Relaxed surfaces of MoP4 (C2/c)

Miller indices refer to the conventional cell with roughly a = 5.3 Å, b = 11.1 Å, c = 5.8 Å, beta = 110.6°. A slab's termination, or an adsorbate's site, needn't be the most stable one. Unless it was free, the lattice is the bulk crystal's, which may come from another functional.

A (13-1) slab with C added as an adsorbate (1 C, 6 Mo and 24 P atoms), relaxed in RPBE with the first 17 atoms held:
31
Lattice="6.4182 0 0 2.304 8.925 0 0 0 21.8273" pbc="T T F"
P 5.224 4.827 5.924
P 3.26 2.092 6.299
P 2.032 5.27 6.365
P 3.866 7.955 6.532
Mo 0.938 1.244 6.768
P 6.9 3.771 6.914
P 5.646 6.773 7.02
Mo 7.98 7.606 7.074
P 4.975 1.001 7.231
P 3.649 4.072 7.337
P 1.479 1.275 8.979
P 6.474 4.362 9.088
P 8.297 7.385 9.339
P 4.639 1.659 9.391
Mo 5.939 6.657 9.48
Mo 4.155 4.036 9.847
P 3.151 0.109 9.937
P 1.785 3.301 10
P 3.62 6.338 10.247
P 6.313 0.518 10.386
P 2.799 0.694 12.045
P 6.462 6.546 11.969
Mo 2.183 3.016 12.254
P 4.457 3.929 12.294
P 3.172 6.945 12.412
Mo 0.358 0.567 12.633
P 1.663 5.426 13.016
P 6.814 8.512 13.023
C 6.961 2.662 13.191
P 4.859 5.863 13.396
P 5.38 2.498 13.817

A (13-1) slab with C added as an adsorbate (1 C, 6 Mo and 24 P atoms), relaxed in RPBE with the first 17 atoms held:
31
Lattice="6.4182 0 0 2.304 8.925 0 0 0 21.8273" pbc="T T F"
P 5.224 4.827 5.924
P 3.26 2.092 6.299
P 2.032 5.27 6.365
P 3.866 7.955 6.532
Mo 0.938 1.244 6.768
P 6.9 3.771 6.914
P 5.646 6.773 7.02
Mo 7.98 7.606 7.074
P 4.975 1.001 7.231
P 3.649 4.072 7.337
P 1.479 1.275 8.979
P 6.474 4.362 9.088
P 8.297 7.385 9.339
P 4.639 1.659 9.391
Mo 5.939 6.657 9.48
Mo 4.155 4.036 9.847
P 3.151 0.109 9.937
P 1.848 3.286 9.875
P 3.587 6.324 10.245
P 6.319 0.523 10.416
P 2.827 0.739 12.075
Mo 2.441 3.061 12.107
P 6.393 6.746 12.056
P 4.682 3.963 12.217
P 3.151 6.922 12.454
Mo 0.477 0.563 12.625
P 6.446 2.872 13.029
P 6.827 8.684 13.122
C 1.286 4.049 13.398
P 4.837 5.907 13.426
P 7.84 5.816 13.515

A (13-1) slab (6 Mo and 24 P atoms), relaxed in RPBE with the first 17 atoms held:
30
Lattice="6.4182 0 0 2.304 8.925 0 0 0 21.8273" pbc="T T F"
P 5.224 4.827 5.924
P 3.26 2.092 6.299
P 2.032 5.27 6.365
P 3.866 7.955 6.532
Mo 0.938 1.244 6.768
P 6.9 3.771 6.914
P 5.646 6.773 7.02
Mo 7.98 7.606 7.074
P 4.975 1.001 7.231
P 3.649 4.072 7.337
P 1.479 1.275 8.979
P 6.474 4.362 9.088
P 8.297 7.385 9.339
P 4.639 1.659 9.391
Mo 5.939 6.657 9.48
Mo 4.155 4.036 9.847
P 3.151 0.109 9.937
P 1.798 3.308 9.99
P 3.62 6.331 10.239
P 6.312 0.493 10.349
P 6.445 6.621 11.989
P 2.816 0.767 12.096
Mo 2.113 3.087 12.254
P 4.447 3.918 12.308
P 3.192 6.922 12.413
Mo 0.436 0.525 12.56
P 6.225 2.736 12.793
P 1.643 5.422 12.96
P 6.834 8.601 13.028
P 4.87 5.866 13.403
